Relaxed structures: Si0.3125Ge0.6875/Ge on Si0.625Ge0.375(001)

Each layer is strained to the substrate's lattice, and an alloy is one quasirandom cell.

Bulk Si0.3125Ge0.6875, strained in its (001) plane (22 Ge and 10 Si atoms), relaxed in r2SCAN+rVV10:
32
Lattice="7.798 0 0 0 7.798 0 0 0 11.2404" pbc="T T T"
Si 0.029 0.024 0.693
Si 0.006 3.874 0.671
Ge 3.896 3.929 0.663
Ge 3.869 7.768 0.687
Si 1.928 0.001 2.076
Ge 5.871 0.005 2.07
Ge 1.924 3.898 2.081
Ge 5.877 3.894 2.075
Ge 1.968 1.919 3.502
Ge 5.829 1.946 3.524
Ge 1.933 5.878 3.477
Ge 5.865 5.852 3.501
Ge 0.003 1.92 4.946
Si 3.893 1.945 4.912
Ge 0.009 5.879 4.94
Ge 3.89 5.852 4.905
Ge 3.894 0.026 6.323
Ge 0.008 3.907 6.341
Ge 3.889 3.871 6.318
Si 0.004 7.791 6.347
Ge 5.874 7.775 7.737
Ge 1.922 0.003 7.761
Ge 1.949 3.896 7.784
Ge 5.847 3.922 7.76
Si 1.915 1.945 9.158
Ge 5.886 1.941 9.164
Si 1.966 5.853 9.152
Si 5.832 5.858 9.157
Ge 3.87 1.941 10.516
Ge 0.005 5.852 10.544
Si 3.895 5.859 10.495
Si 0.03 1.945 10.565

A superlattice of the two layers (82 Ge and 14 Si atoms), relaxed in r2SCAN:
96
Lattice="7.798 0 0 0 7.798 0 0 0 34.1148" pbc="T T T"
Si 0.024 0.009 0.701
Ge 3.872 0.001 0.697
Si 0 3.89 0.679
Ge 3.899 3.899 0.684
Si 1.924 0.009 2.078
Ge 5.873 0.007 2.081
Ge 1.918 3.891 2.086
Ge 5.881 3.892 2.089
Ge 1.963 1.918 3.512
Ge 5.831 1.945 3.537
Ge 1.935 5.88 3.476
Ge 5.861 5.853 3.509
Si 3.892 1.944 4.918
Ge 0.01 5.881 4.944
Ge 3.888 5.852 4.912
Ge 0.003 1.919 4.958
Ge 3.892 0.027 6.329
Ge 0.009 3.908 6.347
Ge 3.888 3.871 6.323
Si 0.005 7.79 6.354
Ge 5.874 7.774 7.741
Ge 1.922 0.003 7.766
Ge 1.949 3.896 7.79
Ge 5.846 3.923 7.765
Si 1.913 1.944 9.161
Ge 5.888 1.941 9.167
Si 1.966 5.853 9.155
Si 5.832 5.858 9.16
Ge 3.869 1.94 10.513
Ge 0.005 5.852 10.543
Si 3.895 5.86 10.491
Si 0.032 1.944 10.566
Si 0.03 0.023 11.93
Si 0.007 3.875 11.906
Ge 3.896 3.931 11.893
Ge 3.868 7.766 11.923
Si 1.928 0 13.313
Ge 5.872 0.006 13.304
Ge 1.926 3.898 13.311
Ge 5.874 3.893 13.302
Ge 1.976 1.922 14.732
Ge 5.863 5.848 14.73
Ge 1.936 5.875 14.714
Ge 5.821 1.949 14.754
Ge 3.895 5.852 16.142
Ge 0.004 1.945 16.158
Si 3.894 1.945 16.151
Ge 0.004 5.853 16.172
Ge 0 0.004 17.605
Ge 3.899 0.025 17.565
Ge 0.006 3.895 17.592
Ge 3.893 3.874 17.558
Ge 1.96 0.005 19.023
Ge 5.838 0.005 19.023
Ge 1.957 3.894 19.02
Ge 5.841 3.894 19.01
Ge 1.953 1.951 20.461
Ge 5.845 1.952 20.458
Ge 1.955 5.847 20.453
Ge 5.843 5.846 20.45
Ge 3.899 1.95 21.898
Ge 0 1.95 21.893
Ge 0 5.848 21.886
Ge 3.899 5.848 21.895
Ge 3.9 -0.001 23.332
Ge 0 3.901 23.329
Ge 3.899 3.9 23.332
Ge 0 7.796 23.328
Ge 1.949 0 24.767
Ge 5.849 0 24.767
Ge 1.949 3.899 24.767
Ge 5.849 3.899 24.767
Ge 1.95 1.95 26.206
Ge 5.848 1.95 26.204
Ge 1.951 5.848 26.206
Ge 5.848 5.848 26.205
Ge -0.001 1.95 27.641
Ge 3.9 1.95 27.646
Ge -0.001 5.848 27.64
Ge 3.9 5.848 27.646
Ge 3.899 0 29.084
Ge 3.901 3.899 29.086
Ge 7.797 3.9 29.077
Ge 0 7.797 29.074
Ge 1.944 0 30.515
Ge 5.855 0 30.515
Ge 1.944 3.899 30.515
Ge 5.855 3.899 30.524
Ge 1.942 1.95 31.948
Ge 5.857 1.944 31.957
Ge 1.935 5.848 31.951
Ge 5.863 5.854 31.96
Ge 0.005 1.945 33.412
Ge 3.895 1.946 33.372
Ge 0.005 5.852 33.426
Ge 3.895 5.853 33.369
